Relaxed surfaces of Tl2Pt2O7 (Fd-3m)

Miller indices refer to the conventional cell with roughly a = 10.2 Å. A slab's termination, or an adsorbate's site, needn't be the most stable one. Unless it was free, the lattice is the bulk crystal's, which may come from another functional.

A (110) slab (42 O, 12 Pt and 12 Tl atoms), relaxed in r2SCAN+rVV10:
66
Lattice="7.1812 0 0 0 10.1558 0 0 0 25.1718" pbc="T T F"
Tl 5.386 7.66 6.642
O 0.154 6.256 7.396
O 3.436 6.256 7.396
O 4.688 3.869 7.658
O 6.084 3.869 7.658
Pt 1.795 7.032 7.667
O 5.386 8.925 8.78
O 1.795 1.095 8.916
O 1.795 4.155 8.885
O 1.795 8.396 8.924
O 5.386 1.637 9.05
Pt 3.7 5.038 8.98
Pt 7.072 5.038 8.98
Tl 3.693 0.162 9.146
Tl 7.079 0.162 9.146
O 5.386 6.017 9.098
O 3.903 3.821 10.507
O 6.869 3.821 10.507
O 0.35 6.327 10.486
O 3.24 6.327 10.486
Tl 1.795 2.637 10.63
Tl 5.386 7.658 10.741
Pt 5.386 2.542 10.819
Pt 1.795 7.631 10.786
O 3.844 1.341 11.144
O 6.928 1.341 11.144
O 0.274 8.909 11.063
O 3.316 8.909 11.063
Pt 0.015 0.022 12.586
Pt 3.575 0.022 12.586
O 1.795 0.88 12.586
O 5.386 3.482 12.586
O 1.795 3.804 12.586
Tl 0.006 5.092 12.586
Tl 3.585 5.092 12.586
O 5.386 6.396 12.586
O 1.795 6.808 12.586
O 5.386 9.334 12.586
O 3.844 1.341 14.028
O 6.928 1.341 14.028
O 0.274 8.909 14.108
O 3.316 8.909 14.108
Pt 5.386 2.542 14.353
Pt 1.795 7.631 14.386
Tl 5.386 7.658 14.431
Tl 1.795 2.637 14.542
O 3.903 3.821 14.665
O 6.869 3.821 14.665
O 0.35 6.327 14.686
O 3.24 6.327 14.686
Tl 3.693 0.162 16.026
Tl 7.079 0.162 16.026
O 5.386 1.637 16.122
O 5.386 6.017 16.074
Pt 3.7 5.038 16.191
Pt 7.072 5.038 16.191
O 1.795 8.396 16.248
O 1.795 1.095 16.255
O 1.795 4.155 16.286
O 5.386 8.925 16.392
O 4.688 3.869 17.514
O 6.084 3.869 17.514
Pt 1.795 7.032 17.505
O 0.154 6.256 17.776
O 3.436 6.256 17.776
Tl 5.386 7.66 18.53

A (331) slab (70 O, 20 Pt and 20 Tl atoms), relaxed in r2SCAN+rVV10 with the first 42 atoms held:
110
Lattice="7.1812 0 0 3.5906 15.6511 0 0 0 25.8387" pbc="T T F"
O 5.386 5.784 10.881
Pt 3.591 4.942 11.079
Pt 7.181 4.942 11.079
Pt 5.386 12.768 11.079
Tl 8.977 12.768 11.079
O 1.795 4.101 11.277
O 3.877 11.598 11.649
O 6.895 11.598 11.649
O 5.386 1.63 11.86
O 1.795 1.236 11.953
Tl 0 0 12.244
Tl 3.591 0 12.244
Pt 1.795 7.826 12.244
Tl 5.386 7.826 12.244
O 3.304 9.127 12.231
O 7.468 9.127 12.231
O 3.304 6.524 12.256
O 7.468 6.524 12.256
O 8.977 14.416 12.535
O 5.386 14.021 12.628
O 3.877 4.053 12.839
O 6.895 4.053 12.839
O 8.977 11.55 13.211
Tl 1.795 2.883 13.409
Pt 5.386 2.883 13.409
Pt 3.591 10.709 13.409
Pt 7.181 10.709 13.409
O 5.386 9.867 13.607
O 3.877 1.713 13.979
O 6.895 1.713 13.979
O 1.795 7.396 14.19
O 5.386 7.002 14.283
Tl 3.591 5.766 14.574
Tl 7.181 5.766 14.574
O 3.877 12.29 14.586
O 6.895 12.29 14.586
Pt 5.386 13.592 14.574
Tl 8.977 13.592 14.574
O 3.877 14.893 14.561
O 6.895 14.893 14.561
O 1.795 4.531 14.865
O 5.386 4.136 14.958
O 5.386 5.27 7.182
O 1.795 5.685 7.225
O 3.914 13.362 7.529
O 6.858 13.362 7.529
O 3.857 10.816 7.59
O 6.915 10.816 7.59
Tl 8.977 11.969 7.598
Tl 3.615 4.115 7.699
Tl 7.157 4.115 7.699
Pt 5.386 12.05 7.694
O 1.795 2.913 7.776
O 5.386 2.466 7.964
O 3.301 8.027 8.114
O 7.471 8.027 8.114
Tl 5.386 6.995 8.592
O 5.386 15.624 8.555
Pt 1.795 6.908 8.714
Pt 3.629 14.799 8.784
Pt 7.143 14.799 8.784
O 8.977 13.988 8.947
O 3.334 5.808 9.342
O 7.438 5.808 9.342
O 5.386 11.497 9.551
Tl 3.544 9.735 9.656
Tl 7.228 9.735 9.656
O 8.976 11.079 9.694
Tl 1.795 2.051 9.82
O 3.862 0.764 9.932
O 6.91 0.764 9.932
Pt 5.386 2.072 9.898
O 3.867 3.336 9.944
O 6.905 3.336 9.944
O 5.386 8.655 10.158
O 8.977 8.187 10.284
O 3.856 13.954 10.523
O 6.916 13.954 10.523
O 3.297 9.819 15.16
O 7.475 9.819 15.16
O 1.795 1.624 15.586
Pt 3.593 0.796 15.773
Pt 7.179 0.796 15.773
Tl 5.386 8.727 15.789
Pt 8.977 8.684 15.769
O 8.977 15.613 15.936
O 3.33 7.539 16.314
O 7.442 7.539 16.314
O 8.977 12.665 16.529
O 5.386 13.033 16.453
Pt 5.386 3.581 16.839
O 3.828 4.856 16.87
O 6.943 4.856 16.871
O 3.928 2.325 16.987
O 6.844 2.325 16.987
Tl 1.795 3.555 16.964
Tl 3.557 11.422 17.02
Tl 7.215 11.422 17.02
O 5.386 10.275 17.305
O 8.977 9.879 17.356
O 3.923 15.529 17.505
O 6.849 15.53 17.505
O 5.386 7.243 17.873
Pt 5.386 14.276 17.888
Pt 3.598 6.443 17.975
Pt 7.174 6.443 17.975
Tl 8.977 14.335 18.019
O 1.795 5.684 18.299
O 3.844 13.172 18.532
O 6.928 13.172 18.532

A (211) slab (70 O, 20 Pt and 20 Tl atoms), relaxed in r2SCAN+rVV10 with the first 40 atoms held:
110
Lattice="7.1812 0 0 0 17.5904 0 0 0 24.7652" pbc="T T F"
O 3.877 0.967 10.475
O 6.895 0.967 10.475
O 3.877 14.16 10.475
O 6.895 14.16 10.475
O 1.795 2.433 11.015
O 1.795 6.83 11.015
Tl 1.795 0 11.346
Pt 5.386 0 11.346
O 5.386 6.596 11.346
Pt 1.795 8.795 11.346
Tl 5.386 8.795 11.346
O 5.386 10.994 11.346
O 1.795 10.76 11.677
O 1.795 15.158 11.677
O 3.877 3.431 12.217
O 6.895 3.431 12.217
O 3.877 16.624 12.217
O 6.895 16.624 12.217
Tl 0 5.863 12.383
Tl 3.591 5.863 12.383
Pt 0 14.659 12.383
Pt 3.591 14.659 12.383
O 0.286 8.296 12.548
O 3.304 8.296 12.548
O 0.286 12.694 12.548
O 3.304 12.694 12.548
O 5.386 0.967 13.088
O 5.386 14.16 13.088
O 1.795 0.733 13.419
Tl 1.795 2.932 13.419
Pt 5.386 2.932 13.419
O 1.795 5.131 13.419
Pt 1.795 11.727 13.419
Tl 5.386 11.727 13.419
O 5.386 4.897 13.75
O 5.386 9.294 13.75
O 0.286 10.76 14.29
O 3.304 10.76 14.29
O 0.286 15.158 14.29
O 3.304 15.158 14.29
O 5.386 0.522 7.061
Tl 1.795 11.188 7.359
O 1.795 4.911 7.462
O 1.795 8.839 7.52
Pt 1.795 3.157 7.849
O 3.803 10.582 7.958
O 6.969 10.582 7.958
O 3.817 15.102 8.104
O 6.955 15.102 8.104
Tl 3.789 17.384 8.178
Tl 6.983 17.384 8.178
Pt 0.045 8.679 8.343
Pt 3.546 8.679 8.343
O 0.24 2.401 8.384
O 3.351 2.401 8.384
O 0.211 6.745 8.409
O 3.379 6.745 8.409
O 5.386 12.724 8.919
O 5.386 8.278 9.03
O 1.795 17.142 8.977
Tl 5.386 5.763 9.247
Pt 1.795 5.851 9.245
O 1.795 12.501 9.152
Tl 1.795 14.751 9.2
Pt 5.386 14.634 9.3
O 5.386 3.435 9.613
O 5.386 16.599 9.656
O 0.284 4.885 10.138
O 3.307 4.885 10.138
Tl 3.679 11.835 10.142
Tl 7.093 11.835 10.142
O 0.292 9.347 10.154
O 3.299 9.347 10.154
Pt 3.619 2.919 10.322
Pt 7.153 2.919 10.322
Tl 3.652 17.488 14.442
Tl 7.119 17.488 14.442
Pt 0 8.82 14.486
Pt 3.59 8.82 14.486
O 3.877 2.412 14.589
O 6.895 2.412 14.589
O 3.89 6.856 14.66
O 6.882 6.856 14.66
O 1.795 8.233 15.028
O 1.795 12.731 15.108
Pt 1.795 14.649 15.522
O 5.386 16.827 15.55
Tl 1.795 5.822 15.562
Pt 5.386 5.942 15.564
O 5.386 12.326 15.634
Tl 5.386 14.65 15.609
O 1.795 3.422 15.78
O 1.795 16.653 15.82
O 3.86 4.938 16.405
O 6.912 4.938 16.405
O 3.866 9.331 16.363
O 6.906 9.331 16.363
Pt 3.684 3.02 16.465
Pt 7.087 3.02 16.465
Tl 0.133 11.834 16.481
Tl 3.458 11.834 16.481
O 0.124 1.032 16.687
O 3.467 1.032 16.687
O 0.258 14.132 16.706
O 3.333 14.132 16.706
O 5.386 7.05 17.037
Tl 1.795 9.009 17.237
Pt 1.795 0.528 17.251
O 5.386 2.718 17.29
O 1.795 11.165 17.725

A (110) slab (70 O, 20 Pt and 20 Tl atoms), relaxed in r2SCAN+rVV10 with the first 34 atoms held:
110
Lattice="7.1812 0 0 0 10.1558 0 0 0 32.3531" pbc="T T F"
O 3.877 1.269 14.095
O 6.895 1.269 14.095
O 0.286 8.886 14.095
O 3.304 8.886 14.095
Tl 1.795 2.539 14.381
Pt 5.386 2.539 14.381
Pt 1.795 7.617 14.381
Tl 5.386 7.617 14.381
O 3.877 3.808 14.668
O 6.895 3.808 14.668
O 0.286 6.347 14.668
O 3.304 6.347 14.668
Tl 0 0 16.177
Tl 3.591 0 16.177
O 1.795 1.269 16.177
O 5.386 1.675 16.177
O 1.795 4.213 16.177
Pt 0 5.078 16.177
Pt 3.591 5.078 16.177
O 5.386 5.942 16.177
O 1.795 8.481 16.177
O 5.386 8.886 16.177
O 3.877 3.808 17.685
O 6.895 3.808 17.685
O 0.286 6.347 17.685
O 3.304 6.347 17.685
Tl 1.795 2.539 17.972
Pt 5.386 2.539 17.972
Pt 1.795 7.617 17.972
Tl 5.386 7.617 17.972
O 3.877 1.269 18.258
O 6.895 1.269 18.258
O 0.286 8.886 18.258
O 3.304 8.886 18.258
Tl 5.386 7.651 6.634
O 0.154 6.249 7.394
O 3.436 6.249 7.394
O 4.688 3.857 7.651
O 6.084 3.857 7.651
Pt 1.795 7.027 7.668
O 5.386 8.912 8.776
O 1.795 1.083 8.91
O 1.795 4.149 8.866
O 1.795 8.39 8.927
Pt 3.702 5.028 8.974
Pt 7.07 5.028 8.974
O 5.386 1.625 9.052
O 5.386 6.006 9.092
Tl 3.693 0.147 9.162
Tl 7.078 0.147 9.162
O 3.905 3.809 10.504
O 6.867 3.809 10.504
O 0.348 6.315 10.478
O 3.242 6.315 10.478
Tl 1.795 2.631 10.589
Tl 5.386 7.651 10.726
Pt 5.386 2.525 10.821
Pt 1.795 7.612 10.788
O 0.281 8.9 11.07
O 3.309 8.9 11.07
O 3.848 1.331 11.159
O 6.924 1.331 11.159
O 1.795 3.789 12.543
Pt 0.008 0.004 12.604
Pt 3.582 0.004 12.604
O 1.795 0.863 12.61
O 5.386 3.435 12.601
Tl 0.003 5.075 12.581
Tl 3.587 5.075 12.581
O 5.386 6.367 12.55
O 1.795 6.768 12.581
O 5.386 9.306 12.576
Pt 0.008 0.004 19.749
Pt 3.582 0.004 19.749
O 1.795 0.863 19.743
O 5.386 3.435 19.752
O 1.795 3.789 19.81
Tl 0.003 5.075 19.772
Tl 3.587 5.075 19.772
O 5.386 6.367 19.803
O 1.795 6.768 19.773
O 5.386 9.306 19.777
O 3.848 1.331 21.194
O 6.924 1.331 21.194
O 0.281 8.9 21.283
O 3.309 8.9 21.283
Pt 5.386 2.525 21.532
Pt 1.795 7.612 21.565
Tl 5.386 7.651 21.627
Tl 1.795 2.631 21.764
O 3.905 3.809 21.849
O 6.867 3.809 21.849
O 0.348 6.315 21.875
O 3.242 6.315 21.875
Tl 3.693 0.147 23.191
Tl 7.078 0.147 23.191
O 5.386 1.625 23.301
O 5.386 6.006 23.262
O 1.795 1.083 23.443
Pt 3.702 5.028 23.379
Pt 7.07 5.028 23.379
O 1.795 8.39 23.426
O 1.795 4.149 23.487
O 5.386 8.912 23.577
O 4.688 3.857 24.702
O 6.084 3.857 24.702
Pt 1.795 7.027 24.685
O 0.154 6.249 24.959
O 3.436 6.249 24.959
Tl 5.386 7.651 25.719
